Relaxed structures: Be2CuGaTe4

In Be2CuGaTe4, every Ga atom was replaced by Al, Sc or In. Each began in the structure of Be2CuGaTe4, and the atoms and the lattice relaxed within its symmetry.

Be2CuAlTe4 (I-42m), relaxed in r2SCAN (our DFT code):
{"group": "I-42m", "cell": {"a": 5.839, "c": 11.735}, "sites": [["Al", "2b", 0, 0, 0.5], ["Be", "4d", 0, 0.5, 0.25], ["Cu", "2a", 0, 0, 0], ["Te", "8i", 0.2453, 0.2453, 0.8669]]}

Be2CuScTe4 (I-42m), relaxed in r2SCAN (our DFT code):
{"group": "I-42m", "cell": {"a": 5.823, "c": 12.471}, "sites": [["Be", "4d", 0, 0.5, 0.25], ["Cu", "2a", 0, 0, 0], ["Sc", "2b", 0, 0, 0.5], ["Te", "8i", 0.2364, 0.2364, 0.8611]]}

Be2CuInTe4 (I-42m), relaxed in r2SCAN (our DFT code):
{"group": "I-42m", "cell": {"a": 5.927, "c": 12.013}, "sites": [["Be", "4d", 0, 0.5, 0.25], ["Cu", "2a", 0, 0, 0], ["In", "2b", 0, 0, 0.5], ["Te", "8i", 0.2335, 0.2335, 0.862]]}

Be2CuInTe4 (I-42m), held on the lattice of Be2CuGaTe4, relaxed in r2SCAN (our DFT code):
{"group": "I-42m", "cell": {"a": 5.841, "c": 11.689}, "sites": [["Be", "4d", 0, 0.5, 0.25], ["Cu", "2a", 0, 0, 0], ["In", "2b", 0, 0, 0.5], ["Te", "8i", 0.2328, 0.2328, 0.8613]]}

Be2CuInTe4 (I-42m), held on the lattice of Be2CuGaTe4, relaxed in PBEsol (VASP):
{"group": "I-42m", "cell": {"a": 5.798, "c": 11.608}, "sites": [["Be", "4d", 0, 0.5, 0.25], ["Cu", "2a", 0, 0, 0], ["In", "2b", 0, 0, 0.5], ["Te", "8i", 0.2316, 0.2316, 0.8607]]}
